Relaxed structures from a DFT study of Sr in place of Hf at the 180° domain wall on (010) in polar orthorhombic (Pca21) HfO2

They can include metastable forms and reference structures, such as a clean host or a free molecule. Learned potentials proposed many of the starting structures, and made any amorphous part.

The defect with the wall at one place (Hf71O144Sr, charge -2), relaxed in r2SCAN+rVV10:
216
Lattice="5.0433 5.2312 0 -5.0433 5.2312 0 -0.0006 0.0002 45.3435" pbc="T T T"
O -1.327 1.561 0.013
O 1.215 3.768 0.025
O -1.309 4.091 0.009
O 3.734 4.091 0.009
O -3.845 6.297 0.006
O 1.198 6.297 0.006
O -1.327 6.793 0.013
O 1.215 8.999 0.025
Hf 0.025 2.524 1.22
Hf -2.503 5.322 1.218
Hf 2.54 5.322 1.218
Hf 0.025 7.755 1.22
O 1.75 1.884 2.239
O -0.769 5.948 2.235
O 4.274 5.948 2.235
O 1.75 7.115 2.239
O -0.844 3.369 2.826
O -3.364 4.464 2.826
O 1.679 4.464 2.826
O -0.844 8.6 2.826
Hf -2.571 2.758 3.888
Hf 2.473 2.758 3.888
Hf -0.05 5.074 3.885
Hf -0.05 10.305 3.885
O -1.285 1.41 4.857
O -3.806 6.417 4.857
O 1.237 6.417 4.857
O -1.285 6.641 4.857
O 1.223 3.814 5.231
O -1.298 4.013 5.231
O 3.745 4.013 5.231
O 1.223 9.045 5.231
Hf -0.027 2.439 6.231
Hf -2.549 5.384 6.232
Hf 2.494 5.384 6.232
Hf -0.027 7.67 6.231
O 1.802 1.916 7.192
O -0.719 5.905 7.192
O 4.324 5.905 7.191
O 1.801 7.147 7.192
O -0.739 3.3 7.899
O -3.259 4.518 7.899
O 1.784 4.518 7.9
O -0.739 8.531 7.899
Hf -2.559 2.766 8.914
Hf 2.484 2.766 8.914
Hf -0.038 5.049 8.913
Hf -0.038 10.28 8.913
O -1.281 1.381 9.842
O -3.802 6.431 9.841
O 1.241 6.431 9.842
O -1.281 6.612 9.843
O 1.216 3.821 10.246
O -1.305 3.99 10.246
O 3.739 3.99 10.247
O 1.216 9.053 10.246
Hf -0.03 2.425 11.246
Hf -2.552 5.383 11.247
Hf 2.492 5.383 11.247
Hf -0.03 7.656 11.246
O 1.81 1.915 12.181
O -0.713 5.892 12.185
O 4.333 5.89 12.182
O 1.809 7.146 12.184
O -0.737 3.292 12.901
O -3.258 4.513 12.903
O 1.787 4.511 12.902
O -0.734 8.521 12.903
Hf -2.564 2.761 13.932
Hf 2.48 2.758 13.932
Hf -0.041 5.041 13.931
Hf -0.042 10.274 13.932
O -1.281 1.375 14.831
O -3.798 6.425 14.835
O 1.243 6.424 14.838
O -1.28 6.603 14.843
O 1.205 3.815 15.245
O -1.318 3.985 15.242
O 3.726 3.978 15.243
O 1.206 9.05 15.252
Hf -0.037 2.415 16.263
Hf -2.558 5.377 16.269
Hf 2.492 5.375 16.267
Hf -0.035 7.648 16.263
O 1.802 1.913 17.181
O -0.719 5.89 17.195
O 4.352 5.864 17.151
O 1.808 7.144 17.176
O -0.763 3.308 17.884
O -3.266 4.523 17.922
O 1.77 4.504 17.904
O -0.74 8.518 17.903
Hf 2.477 2.739 18.949
Hf -2.591 2.757 18.942
Hf -0.055 5.021 18.952
Hf -0.063 10.279 18.962
O -1.309 1.364 19.699
O 1.219 6.427 19.85
O -3.816 6.434 19.885
O -1.3 6.572 19.862
O 1.197 3.789 20.239
O 3.701 3.952 20.229
O -1.317 3.93 20.278
O 1.19 9.045 20.285
Hf -0.052 2.394 21.282
Hf -2.545 5.341 21.3
Hf 2.442 5.357 21.258
Hf -0.049 7.639 21.299
O 4.196 5.917 21.97
O -0.7 5.808 22.187
O 1.707 7.05 22.323
O -3.343 6.981 22.375
O -2.957 4.349 22.909
O 1.785 4.458 22.909
O -0.842 8.389 22.888
O -0.602 3.107 23.071
Sr -4.927 5.309 23.924
Hf -2.47 2.675 24.008
Hf 2.54 2.735 24.014
Hf 0.04 5.118 23.955
O 1.254 6.393 25.11
O -1.224 6.637 25.124
O 1.222 3.82 25.193
O -1.254 4.142 25.216
O 3.699 4.053 25.249
O 1.344 8.904 25.302
O -1.357 1.515 25.452
O -3.683 6.636 25.512
Hf -0.111 7.967 26.343
Hf -0.038 2.767 26.429
Hf -2.596 5.147 26.408
Hf 2.472 5.186 26.372
O -1.774 3.419 27.539
O 3.251 3.379 27.515
O -4.355 4.583 27.46
O 0.73 4.571 27.466
O 0.725 7.158 28.049
O -1.803 6.025 28.08
O 3.205 5.983 28.135
O 0.661 1.966 28.191
Hf -0.061 0.194 29.073
Hf -0.052 5.428 29.055
Hf -2.577 7.741 29.084
Hf 2.473 7.726 29.065
O 1.224 3.872 30.124
O -1.291 4.077 30.134
O 3.744 4.069 30.14
O 1.221 9.088 30.113
O 1.171 1.236 30.527
O -1.357 1.455 30.517
O 1.161 6.474 30.487
O -1.351 6.686 30.492
Hf -0.058 2.815 31.418
Hf -2.58 5.106 31.42
Hf 2.456 5.116 31.42
Hf -0.061 8.046 31.418
O -1.875 3.353 32.468
O 3.166 3.355 32.466
O -4.394 4.557 32.468
O 0.648 4.563 32.468
O 0.614 1.967 33.177
O 3.139 5.947 33.177
O -1.9 5.952 33.169
O 0.622 7.193 33.167
Hf -0.072 0.202 34.102
Hf -0.072 5.434 34.104
Hf -2.595 7.711 34.101
Hf 2.451 7.71 34.102
O 1.206 3.868 35.121
O -1.315 4.042 35.12
O 3.728 4.041 35.12
O 1.206 9.097 35.12
O 1.173 1.243 35.52
O -1.35 1.432 35.522
O 1.172 6.476 35.52
O -1.35 6.664 35.519
Hf -0.065 2.809 36.439
Hf -2.588 5.095 36.438
Hf 2.456 5.096 36.438
Hf -0.066 8.041 36.439
O -1.883 3.346 37.468
O 3.16 3.346 37.468
O 0.64 4.556 37.468
O 0.64 9.787 37.468
O 0.612 1.955 38.172
O -1.908 5.944 38.171
O 3.135 5.944 38.172
O 0.612 7.186 38.172
Hf -0.083 0.19 39.121
Hf -0.082 5.421 39.121
Hf -2.603 7.707 39.119
Hf 2.44 7.707 39.119
O 1.194 3.846 40.136
O -1.327 4.047 40.136
O 3.716 4.046 40.136
O 1.194 9.077 40.136
O 1.17 1.215 40.508
O -1.352 1.445 40.508
O 1.17 6.447 40.508
O -1.352 6.677 40.508
Hf -0.06 2.786 41.468
Hf -2.582 5.102 41.465
Hf 2.461 5.102 41.465
Hf -0.06 8.017 41.468
O -1.778 3.405 42.547
O 3.266 3.405 42.547
O -4.297 4.482 42.546
O 0.746 4.482 42.546
O 0.653 1.91 43.128
O -1.866 5.978 43.123
O 3.177 5.978 43.124
O 0.653 7.141 43.128
Hf 2.383 2.538 44.133
Hf -0.147 5.335 44.13
Hf 4.897 5.335 44.13
Hf 2.383 7.769 44.133

The defect with the wall at one place (Hf71O144Sr, charge -2), relaxed in r2SCAN+rVV10:
216
Lattice="5.0433 5.2312 0 -5.0433 5.2312 0 -0.0006 0.0002 45.3435" pbc="T T T"
O -1.329 1.56 0.009
O 1.234 3.763 0.026
O -1.287 4.091 0.026
O 3.756 4.091 0.025
O -3.851 6.295 0.009
O 1.192 6.294 0.009
O -1.329 6.792 0.009
O 1.234 8.995 0.026
Hf 0.022 2.529 1.21
Hf -2.499 5.326 1.21
Hf 2.544 5.326 1.21
Hf 0.022 7.76 1.21
O 1.751 1.895 2.237
O -0.77 5.96 2.237
O 4.273 5.96 2.237
O 1.751 7.126 2.237
O -0.834 3.374 2.832
O -3.356 4.48 2.832
O 1.688 4.48 2.832
O -0.834 8.606 2.832
Hf -2.57 2.77 3.879
Hf 2.473 2.77 3.879
Hf -0.048 5.085 3.879
Hf -0.048 10.316 3.879
O -1.291 1.422 4.861
O -3.812 6.433 4.861
O 1.231 6.433 4.861
O -1.29 6.653 4.861
O 1.226 3.827 5.235
O -1.295 4.028 5.235
O 3.748 4.028 5.235
O 1.226 9.058 5.235
Hf -0.031 2.456 6.226
Hf -2.553 5.399 6.226
Hf 2.49 5.399 6.226
Hf -0.031 7.687 6.226
O 1.795 1.931 7.196
O -0.727 5.924 7.196
O 4.317 5.924 7.196
O 1.795 7.161 7.196
O -0.742 3.316 7.904
O -3.264 4.539 7.904
O 1.78 4.539 7.904
O -0.742 8.547 7.904
Hf -2.566 2.787 8.909
Hf 2.477 2.787 8.909
Hf -0.044 5.068 8.909
Hf -0.045 10.299 8.909
O -1.293 1.401 9.848
O -3.815 6.454 9.847
O 1.228 6.454 9.848
O -1.293 6.632 9.848
O 1.211 3.842 10.251
O -1.311 4.013 10.251
O 3.733 4.012 10.252
O 1.211 9.073 10.251
Hf -0.041 2.449 11.242
Hf -2.563 5.406 11.242
Hf 2.48 5.406 11.242
Hf -0.041 7.68 11.242
O 1.796 1.938 12.187
O -0.727 5.918 12.19
O 4.319 5.916 12.188
O 1.796 7.169 12.189
O -0.748 3.315 12.907
O -3.27 4.542 12.908
O 1.775 4.54 12.908
O -0.745 8.544 12.91
Hf -2.581 2.79 13.927
Hf 2.464 2.787 13.927
Hf -0.057 5.067 13.928
Hf -0.058 10.3 13.928
O -1.303 1.401 14.836
O -3.82 6.456 14.839
O 1.22 6.456 14.843
O -1.301 6.63 14.848
O -1.333 4.013 15.249
O 3.711 4.006 15.25
O 1.191 3.846 15.251
O 1.191 9.08 15.257
Hf -0.057 2.446 16.258
Hf -2.579 5.409 16.264
Hf 2.472 5.408 16.26
Hf -0.056 7.679 16.259
O 1.787 1.948 17.18
O -0.738 5.92 17.196
O 4.332 5.896 17.156
O 1.791 7.178 17.176
O -0.777 3.333 17.894
O 1.75 4.543 17.91
O -3.287 4.56 17.929
O -0.756 8.545 17.915
Hf -2.622 2.799 18.939
Hf 2.445 2.785 18.944
Hf -0.081 5.054 18.947
Hf -0.093 10.31 18.958
O 3.691 6.62 19.704
O 1.181 6.48 19.836
O 1.19 1.252 19.863
O -1.34 6.602 19.857
O 3.674 3.983 20.241
O 1.172 3.844 20.254
O -1.346 3.96 20.275
O 1.168 9.106 20.309
Hf -0.081 2.417 21.259
Hf -2.56 5.396 21.284
Hf 2.413 5.416 21.256
Hf -0.079 7.668 21.28
O 4.195 5.939 21.959
O -0.654 5.817 22.133
O 1.704 1.831 22.307
O 1.743 7.159 22.26
O -0.862 8.384 22.904
O -2.914 4.481 22.98
O 1.804 4.527 22.963
O -0.615 3.169 23.061
Hf -0.049 5.051 23.934
Sr 0.005 10.406 23.905
Hf -2.524 2.764 23.997
Hf 2.473 2.786 23.997
O -1.244 6.58 24.927
O 1.234 6.425 24.964
O -1.346 1.517 25.214
O -3.687 6.599 25.218
O 1.172 3.878 25.312
O -1.267 4.074 25.346
O 1.313 8.958 25.426
O 3.646 3.905 25.474
Hf -2.55 5.34 26.334
Hf 2.472 5.384 26.314
Hf -0.064 7.7 26.277
Hf -0.005 2.522 26.382
O -1.088 6.172 27.556
O 1.415 6.881 27.583
O 1.379 1.637 27.745
O 3.919 6.151 27.667
O -0.819 3.482 27.945
O 1.698 4.331 27.876
O -3.275 4.371 27.953
O -0.722 8.677 27.96
Hf -2.411 2.633 28.922
Hf -4.869 5.194 28.921
Hf 0.131 5.177 28.911
Hf -2.356 7.924 28.918
O 1.365 3.654 30.206
O -1.151 4.215 30.233
O 3.88 4.223 30.225
O 1.362 8.869 30.235
O 1.134 6.316 30.314
O -1.394 6.765 30.332
O -1.413 1.559 30.385
O -3.942 6.301 30.427
Hf -0.031 2.725 31.4
Hf -2.56 5.119 31.409
Hf 2.483 5.143 31.398
Hf -0.051 7.958 31.4
O -1.751 3.371 32.507
O -4.28 4.472 32.512
O 0.765 4.491 32.487
O -1.768 8.595 32.486
O 0.736 1.889 33.117
O -1.774 5.979 33.095
O 3.266 5.968 33.105
O 0.753 7.104 33.082
Hf -0.016 0.155 34.072
Hf -0.018 5.38 34.064
Hf -2.541 7.704 34.069
Hf 2.503 7.701 34.068
O 1.252 3.82 35.124
O -1.268 4.038 35.127
O 3.774 4.036 35.124
O 1.254 9.046 35.13
O -1.32 1.424 35.498
O -3.839 6.433 35.5
O 1.2 6.43 35.488
O -1.319 6.654 35.49
Hf -0.03 2.778 36.425
Hf -2.551 5.077 36.426
Hf 2.491 5.079 36.423
Hf -0.031 8.007 36.424
O -1.833 3.331 37.473
O 3.208 3.33 37.469
O -4.356 4.524 37.472
O 0.688 4.526 37.47
O 0.653 1.927 38.161
O -1.867 5.93 38.159
O 3.175 5.928 38.16
O 0.655 7.157 38.158
Hf -0.053 0.166 39.105
Hf -0.053 5.397 39.105
Hf -2.575 7.689 39.104
Hf 2.469 7.689 39.105
O 1.224 3.823 40.138
O -1.298 4.033 40.139
O 3.745 4.033 40.138
O 1.224 9.053 40.139
O -1.332 1.432 40.504
O -3.854 6.423 40.504
O 1.189 6.423 40.503
O -1.332 6.664 40.503
Hf -0.038 2.768 41.456
Hf -2.559 5.087 41.456
Hf 2.484 5.087 41.456
Hf -0.038 8 41.456
O -1.742 3.399 42.557
O -4.264 4.456 42.556
O 0.78 4.456 42.556
O -1.742 8.63 42.556
O 0.669 1.887 43.12
O -1.852 5.969 43.12
O 3.191 5.969 43.12
O 0.669 7.118 43.12
Hf 2.385 2.531 44.119
Hf -0.137 5.324 44.119
Hf 4.906 5.324 44.119
Hf 2.385 7.763 44.119
